Relaxed surfaces of Mn6SiB2 (Immm)

Miller indices refer to the conventional cell with roughly a = 6.7 Å, b = 6.9 Å, c = 7.6 Å. A slab's termination, or an adsorbate's site, needn't be the most stable one. Unless it was free, the lattice is the bulk crystal's, which may come from another functional.

A (111) slab with H added as an adsorbate (16 B, 1 H, 48 Mn and 8 Si atoms, net moment 4 μB), relaxed in RPBE with the first 36 atoms held:
73
Lattice="9.7455 0 0 4.6769 9.1283 0 0 0 21.5637" pbc="T T F"
Si 4.589 2.948 5.942
B 12.227 7.05 6.015
B 6.502 8.195 5.954
Mn 7.068 3.594 6.133
Mn 0.975 1.012 6.194
Mn 11.078 5.346 6.153
Mn 3.453 0.519 6.344
Mn 6.011 1.072 6.281
Si 9.689 3.265 6.332
Mn 4.405 7.961 6.433
Mn 3.909 5.341 6.478
Mn 6.274 6.225 6.478
Mn 10.176 7.82 6.527
Mn 8.698 5.505 6.671
B 7.952 7.544 6.672
B 12.162 8.599 6.782
Mn 2.424 3.085 6.9
Mn 8.37 1.37 7.002
B 6.748 2.268 8.016
B 2.567 1.24 8.084
Mn 12.129 6.809 8.123
Mn 6.337 8.509 8.055
Mn 5.85 4.24 8.189
Mn 4.529 2.078 8.382
Mn 8.324 3.622 8.394
Mn 10.729 4.347 8.385
Mn 10.346 1.93 8.544
Si 4.903 6.491 8.548
Si 9.802 6.487 8.524
Mn 6.525 0.273 8.561
Mn 8.736 8.639 8.583
Mn 13.608 8.696 8.714
Mn 7.418 6.265 8.844
B 2.56 2.736 9.031
Mn 3.452 4.585 8.988
B 8.132 1.591 9.133
B 11.561 5.605 9.935
B 7.38 4.459 10.031
Mn 6.487 2.613 10.071
Mn 2.524 0.94 10.225
Mn 10.763 7.629 10.347
Si 5.032 0.707 10.504
Si 9.919 0.714 10.543
Mn 9.341 5.264 10.513
Mn 13.167 6.933 10.518
Mn 5.874 7.68 10.471
Mn 8.951 2.839 10.696
Mn 11.361 3.566 10.678
Mn 5.412 5.12 10.677
Mn 7.566 0.387 10.923
Mn 4.093 2.964 10.863
B 7.372 5.954 10.973
Mn 8.281 7.804 10.983
B 3.193 4.932 11.053
Mn 11.313 5.831 12.062
Mn 7.508 4.112 12.162
B 12.209 7.739 12.293
B 6.688 8.793 12.251
Mn 1.239 1.703 12.436
Mn 3.686 0.982 12.581
Mn 6.029 1.864 12.555
Mn 10.207 8.354 12.616
Mn 4.433 8.554 12.562
Si 9.987 3.934 12.729
Mn 6.484 6.689 12.708
Mn 3.927 6.136 12.797
Mn 8.578 1.864 12.929
Mn 2.869 3.596 12.924
Mn 8.961 6.191 12.86
B 7.409 0.173 13.024
Si 5.342 4.243 13.108
B 8.102 8.139 13.08
H 9.875 0.85 13.627

A (111) slab with H added as an adsorbate (16 B, 1 H, 48 Mn and 8 Si atoms, net moment 2.3 μB), relaxed in RPBE with the first 36 atoms held:
73
Lattice="9.7455 0 0 4.6769 9.1283 0 0 0 21.5637" pbc="T T F"
Si 4.589 2.948 5.942
B 12.227 7.05 6.015
B 6.502 8.195 5.954
Mn 7.068 3.594 6.133
Mn 0.975 1.012 6.194
Mn 11.078 5.346 6.153
Mn 3.453 0.519 6.344
Mn 6.011 1.072 6.281
Si 9.689 3.265 6.332
Mn 4.405 7.961 6.433
Mn 3.909 5.341 6.478
Mn 6.274 6.225 6.478
Mn 10.176 7.82 6.527
Mn 8.698 5.505 6.671
B 7.952 7.544 6.672
B 12.162 8.599 6.782
Mn 2.424 3.085 6.9
Mn 8.37 1.37 7.002
B 6.748 2.268 8.016
B 2.567 1.24 8.084
Mn 12.129 6.809 8.123
Mn 6.337 8.509 8.055
Mn 5.85 4.24 8.189
Mn 4.529 2.078 8.382
Mn 8.324 3.622 8.394
Mn 10.729 4.347 8.385
Mn 10.346 1.93 8.544
Si 4.903 6.491 8.548
Si 9.802 6.487 8.524
Mn 6.525 0.273 8.561
Mn 8.736 8.639 8.583
Mn 13.608 8.696 8.714
Mn 7.418 6.265 8.844
B 2.56 2.736 9.031
Mn 3.452 4.585 8.988
B 8.132 1.591 9.133
B 11.557 5.6 9.936
B 7.382 4.465 10.031
Mn 6.492 2.614 10.077
Mn 2.521 0.93 10.207
Mn 10.759 7.627 10.352
Si 5.044 0.704 10.522
Mn 9.343 5.267 10.517
Mn 13.159 6.923 10.499
Mn 5.872 7.682 10.474
Si 9.901 0.72 10.564
Mn 8.965 2.848 10.679
Mn 11.366 3.567 10.675
Mn 5.415 5.129 10.674
Mn 7.563 0.386 10.93
Mn 4.104 2.954 10.87
B 3.197 4.926 11.048
B 7.378 5.964 10.976
Mn 8.282 7.831 11.015
Mn 11.315 5.822 12.063
Mn 7.523 4.114 12.154
B 12.19 7.725 12.277
B 6.635 8.759 12.372
Mn 3.619 0.944 12.536
Mn 1.237 1.69 12.471
Mn 4.426 8.501 12.529
Mn 6.008 1.853 12.602
Mn 10.2 8.367 12.636
Si 9.995 3.936 12.721
Mn 6.482 6.671 12.709
Mn 3.934 6.132 12.777
Mn 8.595 1.845 12.878
Mn 2.899 3.65 12.935
Mn 8.958 6.183 12.871
B 7.451 0.146 13.042
Si 5.372 4.266 13.112
B 8.096 8.121 13.101
H 2.586 1.922 13.595

A (111) slab with H added as an adsorbate (16 B, 1 H, 48 Mn and 8 Si atoms, net moment 2.2 μB), relaxed in RPBE with the first 36 atoms held:
73
Lattice="9.7455 0 0 4.6769 9.1283 0 0 0 21.5637" pbc="T T F"
Si 4.589 2.948 5.942
B 12.227 7.05 6.015
B 6.502 8.195 5.954
Mn 7.068 3.594 6.133
Mn 0.975 1.012 6.194
Mn 11.078 5.346 6.153
Mn 3.453 0.519 6.344
Mn 6.011 1.072 6.281
Si 9.689 3.265 6.332
Mn 4.405 7.961 6.433
Mn 3.909 5.341 6.478
Mn 6.274 6.225 6.478
Mn 10.176 7.82 6.527
Mn 8.698 5.505 6.671
B 7.952 7.544 6.672
B 12.162 8.599 6.782
Mn 2.424 3.085 6.9
Mn 8.37 1.37 7.002
B 6.748 2.268 8.016
B 2.567 1.24 8.084
Mn 12.129 6.809 8.123
Mn 6.337 8.509 8.055
Mn 5.85 4.24 8.189
Mn 4.529 2.078 8.382
Mn 8.324 3.622 8.394
Mn 10.729 4.347 8.385
Mn 10.346 1.93 8.544
Si 4.903 6.491 8.548
Si 9.802 6.487 8.524
Mn 6.525 0.273 8.561
Mn 8.736 8.639 8.583
Mn 13.608 8.696 8.714
Mn 7.418 6.265 8.844
B 2.56 2.736 9.031
Mn 3.452 4.585 8.988
B 8.132 1.591 9.133
B 11.561 5.605 9.932
Mn 6.485 2.617 10.077
B 7.386 4.459 10.05
Mn 2.522 0.927 10.217
Mn 10.767 7.63 10.345
Si 5.043 0.706 10.512
Si 9.876 0.72 10.536
Mn 9.34 5.278 10.53
Mn 13.168 6.921 10.502
Mn 5.883 7.688 10.502
Mn 8.932 2.853 10.699
Mn 11.354 3.573 10.665
Mn 5.413 5.123 10.669
Mn 7.563 0.383 10.941
Mn 4.083 2.951 10.865
B 3.198 4.923 11.046
B 7.361 5.974 10.956
Mn 8.3 7.81 11.01
Mn 11.323 5.831 12.052
Mn 7.513 4.177 12.206
B 12.213 7.721 12.282
Mn 1.236 1.683 12.387
B 6.684 8.776 12.387
Mn 4.459 8.495 12.534
Mn 3.682 0.981 12.585
Mn 6.071 1.835 12.565
Mn 10.231 8.374 12.623
Si 9.994 3.939 12.715
Mn 6.528 6.677 12.715
Mn 3.941 6.115 12.785
Mn 8.622 1.851 12.937
Mn 2.824 3.596 12.925
B 7.48 0.14 13.049
Si 5.281 4.155 13.024
Mn 9.013 6.201 12.957
B 8.135 8.136 13.1
H 7.443 5.411 13.566

A (111) slab with OH added as an adsorbate (16 B, 1 H, 48 Mn, 1 O and 8 Si atoms, net moment 2.2 μB), relaxed in RPBE with the first 36 atoms held:
74
Lattice="9.7455 0 0 4.6769 9.1283 0 0 0 21.5637" pbc="T T F"
Si 4.589 2.948 5.942
B 12.227 7.05 6.015
B 6.502 8.195 5.954
Mn 7.068 3.594 6.133
Mn 0.975 1.012 6.194
Mn 11.078 5.346 6.153
Mn 3.453 0.519 6.344
Mn 6.011 1.072 6.281
Si 9.689 3.265 6.332
Mn 4.405 7.961 6.433
Mn 3.909 5.341 6.478
Mn 6.274 6.225 6.478
Mn 10.176 7.82 6.527
Mn 8.698 5.505 6.671
B 7.952 7.544 6.672
B 12.162 8.599 6.782
Mn 2.424 3.085 6.9
Mn 8.37 1.37 7.002
B 6.748 2.268 8.016
B 2.567 1.24 8.084
Mn 12.129 6.809 8.123
Mn 6.337 8.509 8.055
Mn 5.85 4.24 8.189
Mn 4.529 2.078 8.382
Mn 8.324 3.622 8.394
Mn 10.729 4.347 8.385
Mn 10.346 1.93 8.544
Si 4.903 6.491 8.548
Si 9.802 6.487 8.524
Mn 6.525 0.273 8.561
Mn 8.736 8.639 8.583
Mn 13.608 8.696 8.714
Mn 7.418 6.265 8.844
B 2.56 2.736 9.031
Mn 3.452 4.585 8.988
B 8.132 1.591 9.133
B 11.551 5.597 9.938
B 7.378 4.464 10.027
Mn 6.492 2.611 10.071
Mn 2.532 0.933 10.211
Mn 10.759 7.629 10.35
Si 5.041 0.701 10.519
Mn 9.337 5.276 10.512
Mn 13.158 6.919 10.501
Mn 5.864 7.671 10.45
Si 9.95 0.725 10.596
Mn 8.958 2.847 10.663
Mn 11.366 3.556 10.677
Mn 5.409 5.128 10.671
Mn 7.585 0.383 10.918
Mn 4.106 2.958 10.863
B 7.376 5.962 10.975
Mn 8.284 7.831 11.011
B 3.185 4.924 11.058
Mn 7.506 4.105 12.144
Mn 11.304 5.826 12.061
B 6.62 8.762 12.233
B 12.183 7.725 12.272
Mn 4.414 8.493 12.525
Mn 3.631 0.924 12.56
Mn 1.265 1.718 12.556
Mn 6.032 1.862 12.574
Mn 10.192 8.352 12.649
Si 9.958 3.96 12.683
Mn 6.462 6.683 12.68
Mn 3.928 6.135 12.78
Mn 8.615 1.831 12.86
Mn 8.934 6.185 12.876
B 7.45 0.149 13.033
Mn 2.895 3.698 12.961
Si 5.379 4.284 13.125
B 8.051 8.109 13.081
O 2.682 1.952 13.986
H 2.572 1.683 14.912

A (111) slab (16 B, 48 Mn and 8 Si atoms, net moment 2.6 μB), relaxed in RPBE with the first 36 atoms held:
72
Lattice="9.7455 0 0 4.6769 9.1283 0 0 0 21.5637" pbc="T T F"
Si 4.589 2.948 5.942
B 12.227 7.05 6.015
B 6.502 8.195 5.954
Mn 7.068 3.594 6.133
Mn 0.975 1.012 6.194
Mn 11.078 5.346 6.153
Mn 3.453 0.519 6.344
Mn 6.011 1.072 6.281
Si 9.689 3.265 6.332
Mn 4.405 7.961 6.433
Mn 3.909 5.341 6.478
Mn 6.274 6.225 6.478
Mn 10.176 7.82 6.527
Mn 8.698 5.505 6.671
B 7.952 7.544 6.672
B 12.162 8.599 6.782
Mn 2.424 3.085 6.9
Mn 8.37 1.37 7.002
B 6.748 2.268 8.016
B 2.567 1.24 8.084
Mn 12.129 6.809 8.123
Mn 6.337 8.509 8.055
Mn 5.85 4.24 8.189
Mn 4.529 2.078 8.382
Mn 8.324 3.622 8.394
Mn 10.729 4.347 8.385
Mn 10.346 1.93 8.544
Si 4.903 6.491 8.548
Si 9.802 6.487 8.524
Mn 6.525 0.273 8.561
Mn 8.736 8.639 8.583
Mn 13.608 8.696 8.714
Mn 7.418 6.265 8.844
B 2.56 2.736 9.031
Mn 3.452 4.585 8.988
B 8.132 1.591 9.133
B 11.556 5.608 9.932
B 7.382 4.463 10.033
Mn 6.488 2.614 10.076
Mn 2.523 0.935 10.217
Mn 10.757 7.631 10.351
Si 5.037 0.708 10.517
Si 9.889 0.712 10.539
Mn 9.341 5.271 10.519
Mn 13.162 6.926 10.503
Mn 5.882 7.689 10.481
Mn 8.958 2.851 10.68
Mn 11.362 3.578 10.67
Mn 5.412 5.121 10.678
Mn 7.559 0.39 10.94
Mn 4.089 2.958 10.877
B 3.193 4.931 11.048
B 7.374 5.959 10.98
Mn 8.279 7.818 11.009
Mn 11.316 5.829 12.06
Mn 7.516 4.115 12.162
B 12.2 7.729 12.281
Mn 1.242 1.696 12.392
B 6.663 8.784 12.382
Mn 4.441 8.508 12.538
Mn 3.665 0.973 12.586
Mn 6.032 1.858 12.588
Mn 10.211 8.364 12.633
Si 9.996 3.936 12.73
Mn 6.487 6.679 12.715
Mn 3.931 6.128 12.782
Mn 8.609 1.853 12.914
Mn 2.873 3.608 12.935
Mn 8.965 6.187 12.875
B 7.46 0.148 13.05
Si 5.356 4.254 13.124
B 8.11 8.131 13.11

A (111) slab with N added as an adsorbate (24 B, 72 Mn, 1 N and 12 Si atoms, net moment 5.6 μB), relaxed in r2SCAN with the first 54 atoms held:
109
Lattice="9.9033 0 0 4.7623 9.1446 0 0 0 25.7416" pbc="T T F"
Mn 11.455 5.836 5.72
Si 5.04 3.664 5.866
B 6.791 8.67 5.923
B 12.601 7.598 6.019
Mn 1.215 1.549 6.13
Mn 7.498 4.087 6.105
Mn 3.703 0.979 6.212
Mn 6.358 1.639 6.186
Mn 4.661 8.546 6.308
Si 10.015 3.756 6.361
Mn 6.526 6.682 6.401
Mn 10.515 8.332 6.431
Mn 4.081 5.882 6.492
Mn 9.091 6.042 6.667
B 8.196 8.025 6.731
Mn 2.783 3.607 6.808
B 12.565 9.114 6.806
Mn 8.698 1.857 7.009
B 2.773 1.713 8.04
B 7.072 2.759 8.001
Mn 6.629 8.998 7.965
Mn 6.142 4.737 8.182
Mn 12.512 7.309 8.173
Mn 4.802 2.559 8.319
Mn 8.643 4.095 8.432
Mn 11.136 4.861 8.352
Mn 6.811 0.756 8.537
Si 5.126 6.992 8.521
Si 10.189 7.032 8.52
Mn 10.64 2.4 8.591
Mn 9.04 9.104 8.584
Mn 9.269 0.088 8.726
Mn 7.739 6.756 8.855
B 2.785 3.194 8.999
Mn 3.68 5.06 9.031
B 8.357 2.086 9.088
B 12.015 6.039 10.049
Mn 6.768 3.081 10.053
B 7.718 4.919 10.09
Mn 2.738 1.349 10.187
Mn 6.208 8.112 10.421
Mn 11.162 8.066 10.396
Si 5.307 1.116 10.528
Mn 9.736 5.738 10.501
Mn 13.606 7.361 10.534
Si 10.304 1.105 10.628
Mn 5.702 5.617 10.635
Mn 11.73 4.018 10.662
Mn 9.239 3.242 10.753
Mn 4.255 3.307 10.761
Mn 7.921 0.867 10.966
B 7.709 6.428 11.044
B 3.43 5.336 11.13
Mn 8.646 8.285 11.096
B 2.28 0.127 12.107
Mn 11.735 6.313 12.14
B 12.66 8.174 12.199
Mn 7.697 4.598 12.278
Mn 1.452 2.15 12.49
Mn 6.373 2.222 12.483
Mn 3.88 1.443 12.587
Si 5.3 4.351 12.617
Mn 4.768 8.983 12.601
Si 10.304 4.344 12.707
Mn 6.773 7.246 12.705
Mn 4.269 6.494 12.81
Mn 10.623 8.851 12.769
Mn 9.231 6.553 12.861
Mn 2.965 4.105 13.058
B 7.893 0.537 13.152
Mn 8.844 2.382 13.186
B 8.35 8.569 13.19
Mn 2.027 0.397 14.21
B 7.26 3.375 14.159
B 2.919 2.269 14.265
Mn 12.624 7.855 14.38
Mn 6.362 5.372 14.499
Mn 11.354 5.486 14.624
Mn 4.965 3.063 14.655
Mn 8.817 4.705 14.703
Si 5.344 7.608 14.712
Mn 6.958 1.371 14.795
Si 10.177 7.512 14.827
Mn 4.469 0.58 14.901
Mn 10.798 2.901 14.948
Mn 9.453 0.712 15.015
Mn 7.866 7.287 15.064
B 8.533 2.696 15.246
B 2.924 3.754 15.238
Mn 3.857 5.615 15.235
Mn 6.927 3.619 16.235
B 7.845 5.475 16.441
B 12.237 6.668 16.371
Mn 2.889 1.865 16.479
Mn 11.289 8.607 16.564
Mn 6.47 8.671 16.693
Si 5.585 1.729 16.868
Mn 5.837 6.072 16.903
Mn 9.89 6.269 16.94
Mn 13.893 8.014 16.875
Mn 9.362 3.745 17.04
Mn 11.975 4.649 17.035
Mn 8.065 1.406 17.105
Mn 4.489 3.941 17.095
B 7.798 7.003 17.214
Si 10.478 1.554 17.32
B 3.708 5.996 17.256
Mn 8.941 8.776 17.554
N 10.453 4.831 17.983

A (111) slab with O added as an adsorbate (24 B, 72 Mn, 1 O and 12 Si atoms, net moment 6.2 μB), relaxed in r2SCAN with the first 54 atoms held:
109
Lattice="9.9033 0 0 4.7623 9.1446 0 0 0 25.7416" pbc="T T F"
Mn 11.455 5.836 5.72
Si 5.04 3.664 5.866
B 6.791 8.67 5.923
B 12.601 7.598 6.019
Mn 1.215 1.549 6.13
Mn 7.498 4.087 6.105
Mn 3.703 0.979 6.212
Mn 6.358 1.639 6.186
Mn 4.661 8.546 6.308
Si 10.015 3.756 6.361
Mn 6.526 6.682 6.401
Mn 10.515 8.332 6.431
Mn 4.081 5.882 6.492
Mn 9.091 6.042 6.667
B 8.196 8.025 6.731
Mn 2.783 3.607 6.808
B 12.565 9.114 6.806
Mn 8.698 1.857 7.009
B 2.773 1.713 8.04
B 7.072 2.759 8.001
Mn 6.629 8.998 7.965
Mn 6.142 4.737 8.182
Mn 12.512 7.309 8.173
Mn 4.802 2.559 8.319
Mn 8.643 4.095 8.432
Mn 11.136 4.861 8.352
Mn 6.811 0.756 8.537
Si 5.126 6.992 8.521
Si 10.189 7.032 8.52
Mn 10.64 2.4 8.591
Mn 9.04 9.104 8.584
Mn 9.269 0.088 8.726
Mn 7.739 6.756 8.855
B 2.785 3.194 8.999
Mn 3.68 5.06 9.031
B 8.357 2.086 9.088
B 12.015 6.039 10.049
Mn 6.768 3.081 10.053
B 7.718 4.919 10.09
Mn 2.738 1.349 10.187
Mn 6.208 8.112 10.421
Mn 11.162 8.066 10.396
Si 5.307 1.116 10.528
Mn 9.736 5.738 10.501
Mn 13.606 7.361 10.534
Si 10.304 1.105 10.628
Mn 5.702 5.617 10.635
Mn 11.73 4.018 10.662
Mn 9.239 3.242 10.753
Mn 4.255 3.307 10.761
Mn 7.921 0.867 10.966
B 7.709 6.428 11.044
B 3.43 5.336 11.13
Mn 8.646 8.285 11.096
B 2.279 0.125 12.107
Mn 11.734 6.314 12.138
B 12.661 8.174 12.2
Mn 7.697 4.599 12.279
Mn 1.45 2.15 12.489
Mn 6.37 2.225 12.483
Mn 3.879 1.441 12.587
Si 5.3 4.353 12.616
Mn 4.767 8.981 12.598
Si 10.299 4.342 12.712
Mn 6.772 7.244 12.705
Mn 4.267 6.492 12.811
Mn 10.626 8.861 12.758
Mn 9.231 6.549 12.86
Mn 2.963 4.103 13.061
B 7.893 0.539 13.151
Mn 8.84 2.383 13.186
B 8.352 8.567 13.19
Mn 2.025 0.395 14.207
B 7.254 3.37 14.16
B 2.916 2.267 14.264
Mn 12.629 7.856 14.382
Mn 6.356 5.369 14.497
Mn 11.341 5.491 14.63
Mn 4.957 3.058 14.653
Mn 8.814 4.694 14.715
Si 5.344 7.61 14.711
Mn 6.952 1.362 14.793
Si 10.183 7.528 14.802
Mn 4.456 0.58 14.908
Mn 10.797 2.897 14.943
Mn 9.45 0.716 15.003
Mn 7.873 7.278 15.063
B 2.915 3.753 15.231
Mn 3.85 5.615 15.245
B 8.527 2.693 15.259
Mn 6.906 3.612 16.227
B 7.814 5.473 16.415
B 12.265 6.68 16.363
Mn 2.868 1.875 16.486
Mn 11.277 8.587 16.561
Mn 6.483 8.662 16.676
Si 5.57 1.72 16.87
Mn 5.833 6.084 16.893
Mn 9.87 6.254 16.924
Mn 13.903 8.04 16.878
Mn 11.989 4.646 17.048
Mn 8.037 1.385 17.101
Mn 9.309 3.726 17.102
Mn 4.501 3.947 17.11
B 7.786 6.994 17.21
Si 10.455 1.503 17.312
B 3.738 6.029 17.267
Mn 8.935 8.771 17.569
O 10.437 4.87 18.082

A (111) slab (24 B, 72 Mn and 12 Si atoms, net moment 6.2 μB), relaxed in r2SCAN with the first 54 atoms held:
108
Lattice="9.9033 0 0 4.7623 9.1446 0 0 0 25.7416" pbc="T T F"
Mn 11.455 5.836 5.72
Si 5.04 3.664 5.866
B 6.791 8.67 5.923
B 12.601 7.598 6.019
Mn 1.215 1.549 6.13
Mn 7.498 4.087 6.105
Mn 3.703 0.979 6.212
Mn 6.358 1.639 6.186
Mn 4.661 8.546 6.308
Si 10.015 3.756 6.361
Mn 6.526 6.682 6.401
Mn 10.515 8.332 6.431
Mn 4.081 5.882 6.492
Mn 9.091 6.042 6.667
B 8.196 8.025 6.731
Mn 2.783 3.607 6.808
B 12.565 9.114 6.806
Mn 8.698 1.857 7.009
B 2.773 1.713 8.04
B 7.072 2.759 8.001
Mn 6.629 8.998 7.965
Mn 6.142 4.737 8.182
Mn 12.512 7.309 8.173
Mn 4.802 2.559 8.319
Mn 8.643 4.095 8.432
Mn 11.136 4.861 8.352
Mn 6.811 0.756 8.537
Si 5.126 6.992 8.521
Si 10.189 7.032 8.52
Mn 10.64 2.4 8.591
Mn 9.04 9.104 8.584
Mn 9.269 0.088 8.726
Mn 7.739 6.756 8.855
B 2.785 3.194 8.999
Mn 3.68 5.06 9.031
B 8.357 2.086 9.088
B 12.015 6.039 10.049
Mn 6.768 3.081 10.053
B 7.718 4.919 10.09
Mn 2.738 1.349 10.187
Mn 6.208 8.112 10.421
Mn 11.162 8.066 10.396
Si 5.307 1.116 10.528
Mn 9.736 5.738 10.501
Mn 13.606 7.361 10.534
Si 10.304 1.105 10.628
Mn 5.702 5.617 10.635
Mn 11.73 4.018 10.662
Mn 9.239 3.242 10.753
Mn 4.255 3.307 10.761
Mn 7.921 0.867 10.966
B 7.709 6.428 11.044
B 3.43 5.336 11.13
Mn 8.646 8.285 11.096
B 2.279 0.122 12.111
Mn 11.729 6.318 12.145
B 12.665 8.176 12.197
Mn 7.691 4.592 12.276
Mn 1.454 2.152 12.481
Mn 6.373 2.217 12.49
Mn 3.883 1.44 12.58
Si 5.307 4.353 12.615
Mn 4.768 8.986 12.607
Si 10.305 4.342 12.715
Mn 6.769 7.243 12.708
Mn 10.637 8.865 12.741
Mn 4.264 6.491 12.821
Mn 9.213 6.536 12.845
Mn 2.971 4.111 13.054
B 7.893 0.539 13.151
Mn 8.844 2.377 13.189
B 8.36 8.564 13.193
Mn 2.03 0.399 14.21
B 2.922 2.266 14.242
B 7.255 3.372 14.155
Mn 12.636 7.848 14.387
Mn 6.344 5.37 14.516
Mn 4.972 3.058 14.651
Mn 8.802 4.702 14.705
Mn 11.335 5.499 14.658
Si 5.345 7.61 14.722
Si 10.185 7.571 14.721
Mn 6.969 1.363 14.811
Mn 4.476 0.598 14.892
Mn 10.808 2.901 14.925
Mn 9.47 0.721 15.059
Mn 7.863 7.295 15.068
B 8.54 2.699 15.241
B 2.936 3.746 15.202
Mn 3.844 5.606 15.278
Mn 6.915 3.602 16.233
Mn 2.927 1.853 16.434
B 7.811 5.489 16.434
B 12.18 6.577 16.511
Mn 11.286 8.56 16.574
Mn 6.395 8.72 16.749
Mn 9.861 6.268 16.809
Mn 13.85 7.921 16.84
Si 5.599 1.702 16.882
Mn 5.812 6.058 16.937
Mn 11.909 4.479 17.031
Mn 8.114 1.369 17.137
Mn 9.256 3.818 17.055
Mn 4.495 3.909 17.113
B 7.777 7.005 17.222
B 3.682 5.933 17.321
Si 10.573 1.793 17.376
Mn 8.925 8.764 17.522

A (110) slab (24 B, 72 Mn and 12 Si atoms, net moment 2 μB), relaxed in r2SCAN:
108
Lattice="7.6903 0 0 0 9.9033 0 0 0 29.1241" pbc="T T F"
Si 3.845 4.902 7.052
Si 3.845 9.614 7.269
Mn 0 1.623 7.564
Mn 3.845 7.144 7.678
Mn 2.027 3.502 8.068
Mn 5.664 3.502 8.068
Mn 1.73 8.583 8.093
Mn 5.96 8.583 8.093
Mn 1.442 6.037 8.642
Mn 6.249 6.037 8.642
Mn 2.523 1.047 8.68
Mn 5.167 1.047 8.68
B 0 7.58 8.941
B 3.845 2.655 9.06
Mn 3.845 4.954 9.52
Mn 0 9.864 9.521
B 0.899 1.964 9.616
B 6.791 1.964 9.616
Mn 0 4.036 9.626
B 2.946 6.948 9.663
B 4.744 6.948 9.663
Mn 3.845 8.982 9.725
B 0 6.3 10.187
B 3.845 1.374 10.335
Mn 2.452 2.936 10.579
Mn 5.238 2.936 10.579
Mn 1.364 7.889 10.573
Mn 6.326 7.889 10.573
Mn 1.963 0.484 11.079
Mn 5.727 0.484 11.079
Mn 1.851 5.434 11.064
Mn 5.84 5.434 11.064
Mn 0 2.024 11.613
Mn 3.845 6.953 11.652
Si 0 4.362 12.088
Si 3.845 4.383 12.078
Si 0 9.336 12.091
Si 3.845 9.332 12.059
Mn 0 6.743 12.535
Mn 3.845 1.804 12.554
Mn 1.879 3.322 13.116
Mn 5.812 3.322 13.116
Mn 1.973 8.281 13.102
Mn 5.718 8.281 13.102
Mn 1.368 0.881 13.595
Mn 6.322 0.881 13.595
Mn 2.476 5.83 13.591
Mn 5.215 5.83 13.591
B 0 2.473 13.925
B 3.845 7.414 13.934
Mn 0 4.75 14.466
Mn 3.845 9.692 14.456
B 2.948 1.813 14.565
B 4.742 1.813 14.565
B 0.897 6.766 14.559
B 6.793 6.766 14.559
Mn 3.845 3.828 14.658
Mn 0 8.789 14.668
B 0 1.164 15.19
B 3.845 6.105 15.2
Mn 1.369 2.748 15.533
Mn 6.321 2.748 15.533
Mn 2.477 7.697 15.53
Mn 5.213 7.697 15.53
Mn 1.872 0.297 16.022
Mn 5.818 0.297 16.022
Mn 1.966 5.256 16.008
Mn 5.724 5.256 16.008
Mn 3.845 1.835 16.589
Mn 0 6.774 16.57
Si 0 4.195 17.046
Si 3.845 4.216 17.036
Si 3.845 9.146 17.033
Si 0 9.149 17.065
Mn 0 1.625 17.472
Mn 3.845 6.554 17.511
Mn 1.882 8.094 18.045
Mn 5.809 8.094 18.045
Mn 1.995 3.144 18.06
Mn 5.696 3.144 18.06
Mn 1.393 5.642 18.545
Mn 6.298 5.642 18.545
Mn 2.481 0.689 18.551
Mn 5.209 0.689 18.551
B 0 7.204 18.789
B 3.845 2.278 18.937
Mn 0 9.499 19.399
B 0.899 1.63 19.461
B 6.792 1.63 19.461
Mn 3.845 4.542 19.498
B 2.946 6.614 19.508
B 4.744 6.614 19.508
Mn 0 3.624 19.604
Mn 3.845 8.617 19.603
B 0 5.923 20.064
B 3.845 0.998 20.183
Mn 1.322 7.531 20.444
Mn 6.368 7.531 20.444
Mn 2.403 2.541 20.482
Mn 5.287 2.541 20.482
Mn 2.115 9.898 21.031
Mn 5.575 9.898 21.031
Mn 1.819 5.076 21.056
Mn 5.872 5.076 21.056
Mn 0 1.434 21.446
Mn 3.845 6.955 21.56
Si 0 8.867 21.855
Si 0 3.676 22.072

A (101) slab (16 B, 48 Mn and 8 Si atoms, net moment 3.2 μB), relaxed in r2SCAN:
72
Lattice="7.1353 0 0 0 10.3104 0 0 0 24.5247" pbc="T T F"
Si 0.026 8.476 7.181
Mn 3.57 1.328 7.575
B 7.103 4.152 7.719
Mn 0.032 6.221 7.805
B 3.542 9.41 7.782
Mn 2.095 4.759 8.047
Mn 5.122 4.818 8.233
Mn 4.93 7.689 8.247
Mn 1.554 10.095 8.206
Mn 5.576 10.089 8.163
Mn 2.173 7.719 8.289
Mn 1.282 2.49 8.358
Mn 5.856 2.507 8.425
Si 3.516 6.084 9.507
Si 7.113 0.824 9.639
Mn 3.575 3.12 9.615
Mn 7.125 8.29 9.626
B 2.657 1.174 9.694
B 4.493 1.17 9.687
B 0.949 6.345 9.729
B 6.229 6.33 9.73
Mn 0.028 4.468 9.767
Mn 3.571 9.61 9.764
Mn 1.399 2.517 10.915
Mn 5.717 2.513 10.935
Mn 2.17 7.69 10.912
Mn 4.964 7.673 10.902
Mn 2.171 5.02 11.183
Mn 4.969 5.029 11.171
Mn 5.711 10.143 11.214
Mn 1.408 10.155 11.201
Mn 3.562 1.308 11.602
Mn 0.003 6.467 11.606
B 3.553 3.365 11.65
B -0.001 8.522 11.68
Si 0.001 4.026 12.259
Si 3.567 9.189 12.266
B 3.568 4.693 12.845
Mn 0.006 1.597 12.923
Mn 3.564 6.747 12.918
B 0.014 9.85 12.874
Mn 2.159 3.06 13.324
Mn 4.992 3.072 13.311
Mn 1.396 8.195 13.341
Mn 5.734 8.185 13.354
Mn 2.168 0.388 13.61
Mn 4.986 0.392 13.59
Mn 1.398 5.524 13.613
Mn 5.739 5.542 13.623
B 0.91 1.731 14.831
B 6.21 1.734 14.837
Mn 7.132 3.605 14.76
B 2.619 6.87 14.796
B 4.474 6.884 14.794
Mn 3.54 8.747 14.758
Si 3.59 2.08 14.885
Mn 3.578 4.925 14.899
Mn 7.128 10.095 14.909
Si 0.051 7.131 15.018
Mn 4.847 0.397 16.1
Mn 2.285 0.415 16.167
Mn 1.395 5.496 16.236
Mn 2.013 3.12 16.318
Mn 5.773 5.526 16.277
Mn 5.581 8.397 16.292
Mn 5.127 3.126 16.361
Mn 1.473 8.456 16.478
B 0.026 3.805 16.742
Mn 3.536 6.994 16.719
B 3.6 9.063 16.805
Mn 7.133 1.577 16.949
Si 3.541 4.739 17.344
